Relaxed surfaces of Lu3BO6 (Cmc21)

Miller indices refer to the conventional cell with roughly a = 8.5 Å, b = 10.7 Å, c = 5.0 Å. A slab's termination, or an adsorbate's site, needn't be the most stable one. Unless it was free, the lattice is the bulk crystal's, which may come from another functional.

A (021) slab (6 B, 18 Lu and 36 O atoms), relaxed in r2SCAN with the first 24 atoms held:
60
Lattice="8.4858 0 0 -4.202 7.3724 0 0 0 26.1804" pbc="T T F"
O -0.639 5.302 11.234
O 5.543 0.125 11.283
O 6.92 2.495 11.283
Lu 7.704 0.454 11.351
O 2.446 2.125 11.627
Lu 4.803 2.14 11.647
B 2.249 3.624 11.642
O 3.649 4.195 11.627
O -2.813 6.565 11.629
O 1.444 4.092 12.819
Lu -0.786 3.512 13.026
Lu 0.843 6.316 13.026
Lu 2.1 0.655 13.275
O 4.251 0.876 13.344
O 5.628 3.245 13.344
Lu 4.755 5.223 13.275
O -0.069 1.425 13.377
O 3.012 6.727 13.377
O -1.333 5.706 13.95
B 7.845 0.372 14.299
O 2.541 1.869 14.947
O 3.918 4.239 14.947
O -3.642 7.047 14.897
Lu 4.702 2.199 15.014
O 1.564 0.711 7.539
O 4.441 5.662 7.539
Lu -1.983 6.083 7.814
Lu 7.887 0.348 7.954
O 5.402 0.445 8.097
O 6.572 2.459 8.097
O -0.155 5.021 8.153
B 5.439 1.771 8.419
O 4.385 2.383 9.173
Lu 2.215 1.647 9.352
Lu 3.95 4.633 9.352
O 0.151 1.465 9.635
Lu -0.688 3.509 9.583
Lu 0.894 6.233 9.583
O 3.086 6.516 9.635
O -2.491 5.002 9.768
O -1.296 7.06 9.768
O 1.71 3.937 10.193
B -1.833 5.996 10.68
O 6.859 0.945 15.3
O -0.539 3.85 15.335
B -0.762 5.373 15.324
O 0.672 5.935 15.335
Lu 1.782 3.895 15.58
O -1.599 5.86 16.4
Lu 1.995 0.654 16.64
Lu 4.703 5.315 16.64
Lu -0.785 2.257 16.951
Lu 1.934 6.937 16.951
O 4.214 1.093 17.094
O 5.421 3.17 17.094
O 1.209 2.562 17.168
O 2.657 5.053 17.168
O 8.446 0.023 17.349
B 5.171 1.926 17.661
O 6.183 1.338 18.35

A (110) slab (4 B, 12 Lu and 24 O atoms), relaxed in r2SCAN with the first 16 atoms held:
40
Lattice="5.0474 0 0 0 6.8215 0 0 0 27.7485" pbc="T T F"
O 3.614 5.835 11.512
O 1.09 6.095 11.72
Lu 2.243 4.273 11.89
O 0.966 2.443 12.502
B 4.519 2.547 12.585
O 3.874 1.284 13.107
Lu 4.767 6.068 13.327
O 3.997 3.655 13.472
O 1.474 4.659 14.276
Lu 2.243 2.246 14.421
O 1.35 0.209 14.641
B 1.996 5.767 15.164
O 3.49 5.871 15.247
Lu 4.767 4.041 15.859
O 3.614 2.219 16.028
O 1.09 2.479 16.237
O 1.593 2.949 7.833
Lu 2.032 0.77 7.902
O 1.45 5.514 8.021
B 2.028 4.233 8.532
O 3.464 4.325 8.78
O 3.655 0.765 9.072
Lu 4.792 2.689 9.251
O 1.046 0.951 9.669
Lu 4.976 5.868 9.777
O 1.269 4.066 9.939
O 3.865 2.739 11.248
Lu 2.483 0.848 11.262
Lu 5.007 0.644 16.487
O 1.342 5.575 16.501
O 3.792 4.248 17.809
Lu 2.452 2.446 17.971
O 3.57 0.541 18.079
Lu 2.268 5.625 18.497
O 1.131 0.727 18.676
O 0.941 3.989 18.968
B 4.552 4.081 19.217
O 3.974 2.8 19.727
Lu 4.556 0.722 19.847
O 4.117 5.365 19.916

A (021) slab (6 B, 18 Lu and 36 O atoms), relaxed in r2SCAN with the first 22 atoms held:
60
Lattice="8.4858 0 0 -4.202 7.3724 0 0 0 25.881" pbc="T T F"
O 4.671 2.217 10.934
B 1.162 4.256 11.283
O 1.437 0.75 11.931
O 2.363 3.558 11.881
O 4.343 5.753 11.931
Lu -1.981 6.082 11.998
O 5.448 0.381 12.275
Lu 7.805 0.396 12.295
B 5.252 1.879 12.29
O 6.651 2.451 12.275
O 0.189 4.821 12.276
O 4.446 2.347 13.466
Lu 2.216 1.768 13.673
Lu 3.845 4.572 13.673
Lu -0.729 3.479 13.922
Lu 0.901 6.283 13.922
O 0.145 1.501 13.992
O -2.472 4.983 14.024
O 3.051 6.504 13.992
O -1.269 7.053 14.024
O 1.669 3.961 14.598
B -1.841 6 14.947
O -1.023 3.952 8.162
O 0.344 6.304 8.162
O 5.292 1.856 8.281
B 4.215 2.482 8.256
O 3.117 3.12 8.425
Lu 0.953 4.377 8.396
Lu -1.818 5.987 8.615
O 1.125 0.707 8.746
O 4.227 6.045 8.746
B 8.467 0.011 9.075
O 7.444 0.606 9.842
Lu -1.568 2.844 10.001
Lu 1.037 7.327 10.001
O 0.56 3.249 10.314
O -2.41 4.75 10.253
O 1.739 5.277 10.314
O -1.036 7.114 10.253
Lu 2.274 1.72 10.398
Lu 3.915 4.545 10.398
O -0.624 5.294 15.428
O 5.495 0.123 15.63
O 6.898 2.537 15.63
O -2.836 6.579 15.848
Lu 7.706 0.453 15.872
O 2.52 2.094 15.869
B 2.246 3.626 15.947
O 3.712 4.146 15.869
Lu 4.791 2.147 16.292
O 1.411 4.111 16.99
Lu -0.757 3.469 17.356
Lu 0.895 6.313 17.356
Lu 2.148 0.579 17.48
O 0.209 1.535 17.528
Lu 4.845 5.219 17.48
O 3.054 6.43 17.528
O 4.172 0.835 17.831
O 5.625 3.335 17.831
O -1.489 5.796 18.008

A (111) slab (6 B, 18 Lu and 36 O atoms), relaxed in r2SCAN with the first 20 atoms held:
60
Lattice="6.8215 0 0 1.4924 8.3535 0 0 0 26.7803" pbc="T T F"
Lu 2.246 5.968 11.642
O 2.443 3.667 11.784
O 2.219 8.077 11.763
O 5.871 7.379 12.137
O 6.095 3.119 12.356
Lu 5.951 0.95 12.592
Lu 2.549 0.285 12.784
Lu 4.273 3.951 13.172
O 0.987 1.414 13.648
O 3.655 6.272 13.613
O 4.041 1.789 13.69
O 1.284 5.906 13.735
Lu 0.871 3.586 13.76
Lu 6.068 6.621 14.314
O 5.835 4.478 14.492
B 2.547 5.88 14.565
O 5.538 0.3 14.819
O 2.78 4.417 14.864
B 4.275 1.106 15.018
O 3.167 0.084 15.138
O 2.271 4.878 7.558
Lu 1.3 3.102 7.759
O 2.247 1.205 8.023
O 6.164 4.392 8.228
O 7.474 8.295 8.181
Lu 7.473 6.228 8.598
Lu 4.001 5.269 8.795
Lu 4.162 0.809 9.107
Lu 0.823 0.475 9.629
O 2.535 6.616 9.559
O 5.443 7.04 9.625
O 3.713 3.275 9.671
O 1.252 2.963 9.828
Lu 6.022 3.571 10.345
O 5.805 1.407 10.389
B 2.57 2.828 10.58
O 7.041 5.675 10.775
O 2.764 1.384 10.853
B 5.748 6.415 10.984
O 4.672 5.368 11.145
Lu 0.792 0.616 15.584
O 0.728 2.75 15.799
O 2.466 6.71 15.812
O 4.346 2.028 16.182
O 6.084 6.198 16.388
Lu 6.044 3.999 16.67
Lu 2.428 3.413 16.88
Lu 4.31 6.906 17.324
O 2.134 0.849 17.566
O 6.601 0.62 17.676
O 0.973 4.604 17.736
O 4.111 4.79 17.79
Lu 7.609 6.638 17.855
B 1.03 0.277 18.186
Lu 4.498 1.236 18.231
O 5.546 3.143 18.72
B 4.308 3.704 18.668
O 5.855 7.546 18.655
O 2.654 7.427 18.803
O 3.234 2.912 18.93

A (221) slab (8 B, 24 Lu and 48 O atoms), relaxed in r2SCAN with the first 34 atoms held:
80
Lattice="6.8215 0 0 1.4924 12.0918 0 0 0 26.2305" pbc="T T F"
O 6.095 3.663 11.119
O 3.655 7.055 11.257
O 1.284 6.751 11.493
B 5.767 10.529 11.521
Lu 4.273 4.719 11.612
O 7.03 9.702 11.602
O 0.726 0.264 11.69
Lu 6.068 7.617 11.801
O 4.659 9.604 11.975
Lu 5.951 1.696 12.063
Lu 0.871 4.571 12.288
B 2.547 7.002 12.285
Lu 2.246 10.326 12.277
O 5.871 11.822 12.274
Lu 2.549 1.133 12.466
O 5.835 5.656 12.682
O 4.041 2.853 12.82
O 0.987 2.486 12.905
O 2.78 5.722 13.054
O 2.443 8.204 13.177
O 6.095 7.877 13.898
O 3.655 11.269 14.035
B 4.275 2.651 14.3
O 8.105 10.965 14.272
O 5.538 1.824 14.381
Lu 4.273 8.933 14.391
O 0.726 4.478 14.469
Lu 6.068 11.831 14.58
O 3.167 1.726 14.753
Lu 5.951 5.91 14.842
Lu 0.753 2.449 15.056
O 4.379 3.944 15.053
Lu 7.692 8.784 15.067
B 2.547 11.216 15.063
O 3.966 11.301 8.17
O 7.528 11.264 8.237
O 3.82 2.667 8.533
O 2.324 8.123 8.638
O 1.32 2.516 8.711
Lu 4.271 0.289 8.774
O 7.045 5.615 8.925
Lu 6.07 3.383 9.061
B 2.628 2.395 9.19
B 5.88 6.296 9.171
Lu 4.004 9.422 9.165
Lu 0.852 0.24 9.341
O 4.737 5.512 9.333
Lu 7.538 9.452 9.272
O 5.87 7.703 9.418
Lu 2.349 6.18 9.55
O 5.85 1.384 9.869
O 5.609 10.699 10.099
O 2.767 1.406 10.239
O 2.435 10.264 10.194
O 2.379 4.348 10.71
Lu 2.586 5.372 15.082
O 4.091 7.012 15.62
O 5.88 9.811 15.594
O 0.998 6.723 15.695
O 2.727 9.915 15.837
O 0.969 0.309 16.024
O 6.145 12.086 16.7
O 2.165 3.367 16.859
O 6.631 3.257 17.083
B 4.192 6.883 17.129
Lu 4.44 3.97 17.306
O 5.537 5.986 17.317
Lu 2.851 0.913 17.371
O 3.084 5.877 17.484
B 1.066 2.962 17.606
Lu 0.853 6.496 17.688
O 7.628 8.501 17.666
Lu 5.998 10.088 17.713
O 4.187 8.134 17.816
Lu 6.141 0.884 17.899
Lu 2.65 9.77 17.965
O 4.404 2.127 18.301
O 4.221 11.111 18.362
O 1.188 1.977 18.535
O 7.782 11.02 18.607

A (221) slab (16 B, 48 Lu and 96 O atoms), relaxed in r2SCAN with the first 70 atoms held:
160
Lattice="12.1835 0 0 -1.6712 13.5402 0 0 0 26.3539" pbc="T T F"
O 3.547 1.17 11.119
O 2.711 7.94 11.119
O 6.614 4.007 11.257
O 5.778 10.777 11.257
B 10.32 2.336 11.521
O 6.022 6.323 11.493
B 9.485 9.106 11.521
O 5.186 13.093 11.493
O 9.654 0.981 11.602
Lu 4.371 3.108 11.612
O 8.819 7.751 11.602
Lu 3.536 9.878 11.612
O -0.485 6.082 11.69
O -1.32 12.852 11.69
Lu 7.468 1.681 11.801
Lu 6.632 8.451 11.801
O 9.267 3.323 11.975
O 8.432 10.093 11.975
Lu 1.577 1.072 12.063
Lu 0.741 7.842 12.063
O 11.617 2.391 12.274
B 6.426 5.1 12.285
Lu 9.688 5.806 12.277
Lu 3.807 6.466 12.288
O 10.781 9.161 12.274
B 5.59 11.871 12.285
Lu 8.853 12.576 12.277
Lu 2.972 13.236 12.288
Lu 0.601 4.379 12.466
Lu -0.235 11.149 12.466
O 5.492 1.672 12.682
O 4.657 8.442 12.682
O 2.491 3.109 12.82
O 1.655 9.879 12.82
O 1.752 6.095 12.905
O 0.916 12.866 12.905
O 5.184 4.712 13.054
O 4.348 11.482 13.054
O 7.606 5.351 13.177
O 6.77 12.121 13.177
O 7.729 1.686 13.898
O 6.893 8.456 13.898
O 10.796 4.523 14.035
O 9.96 11.293 14.035
O 11.039 0.069 14.272
B 2.319 2.852 14.3
O 10.204 6.839 14.272
B 1.483 9.622 14.3
O 1.653 1.498 14.381
Lu 8.553 3.624 14.391
O 0.817 8.268 14.381
Lu 7.718 10.394 14.391
O 3.698 6.598 14.469
O 2.862 13.368 14.469
Lu 11.65 2.197 14.58
Lu 10.814 8.967 14.58
Lu 5.759 1.588 14.842
O 1.266 3.839 14.753
Lu 4.923 8.358 14.842
O 0.43 10.609 14.753
Lu 8.825 0.212 15.067
O 3.615 2.907 15.053
B 10.608 5.617 15.063
Lu 1.687 6.322 15.056
Lu 7.989 6.982 15.067
O 2.78 9.677 15.053
B 9.772 12.387 15.063
Lu 0.851 13.093 15.056
Lu 4.783 4.895 15.245
Lu 3.948 11.665 15.245
O 10.116 10.997 8.185
O 11.402 0.758 8.256
O 10.595 7.419 8.255
O 2.368 3.301 8.639
O 6.722 12.247 8.627
O 1.608 10.065 8.667
O 7.455 5.434 8.787
O 1.88 5.826 8.774
Lu -0.704 9.438 8.823
O 1.101 12.581 8.789
O 5.642 0.433 8.925
O 4.813 7.275 8.886
Lu 0.239 2.511 8.984
Lu 3.376 1.135 9.055
Lu 2.502 8.032 9.055
B 5.39 8.514 9.129
Lu 9.584 0.481 9.245
B 6.158 1.67 9.181
Lu 8.252 10.726 9.185
O 5.269 2.721 9.337
Lu 8.782 7.226 9.278
O 4.48 9.545 9.294
B 2.212 4.541 9.441
O 6.775 8.658 9.356
Lu -1.189 12.663 9.381
O 7.548 1.852 9.454
Lu 5.495 5.313 9.506
Lu -0.288 6.081 9.502
B 1.437 11.307 9.481
Lu 4.855 11.935 9.54
O 1.321 1.101 9.893
Lu 8.489 3.906 9.854
O 0.468 7.949 9.904
O 10.433 2.632 10.021
O 9.758 5.534 10.106
O 9.676 9.253 10.077
O 8.873 12.41 10.16
O 0.923 4.233 10.279
O 0.157 10.987 10.304
O 3.471 4.793 10.391
O 2.687 11.574 10.408
O 9.651 2.148 15.521
O 6.65 3.565 15.538
O 8.816 8.918 15.539
O 5.806 10.422 15.528
O 5.941 6.635 15.698
O 5.121 13.411 15.673
O 9.32 5.26 15.785
O 8.506 12.045 15.803
O -0.437 5.82 15.967
O -1.246 12.609 15.988
O -0.223 2.171 16.668
O 2.815 5.035 16.725
O -1.049 8.916 16.675
O 1.954 11.852 16.805
O 2.16 7.447 16.86
O 3.169 0.626 17.026
B 6.559 3.441 17.078
B 5.695 10.268 17.07
O 5.809 1.985 17.247
O 5.033 8.884 17.206
Lu 3.654 2.93 17.34
Lu 2.826 9.452 17.342
Lu 0.516 4.15 17.385
O 5.465 4.388 17.427
Lu -0.372 10.812 17.393
O 4.559 11.269 17.424
O 8.611 0.267 17.523
O 7.796 7.03 17.537
B 1.408 12.882 17.566
Lu 9.972 2.098 17.672
O 7.82 3.55 17.731
Lu 9.166 8.777 17.689
Lu 4.963 13.531 17.691
B 2.583 6.198 17.772
Lu 5.663 6.779 17.781
O 6.926 10.479 17.754
Lu 0.83 0.841 17.929
Lu 9.218 5.368 17.938
Lu 0.086 7.544 17.931
Lu 8.405 12.113 17.944
O 1.842 2.688 18.335
O 10.751 3.97 18.32
O 9.907 10.708 18.343
O 1.002 9.467 18.361
O 1.332 5.857 18.454
O 3.72 6.559 18.486
O 0.464 12.629 18.508
O 11.072 0.43 18.598
O 10.282 7.149 18.584
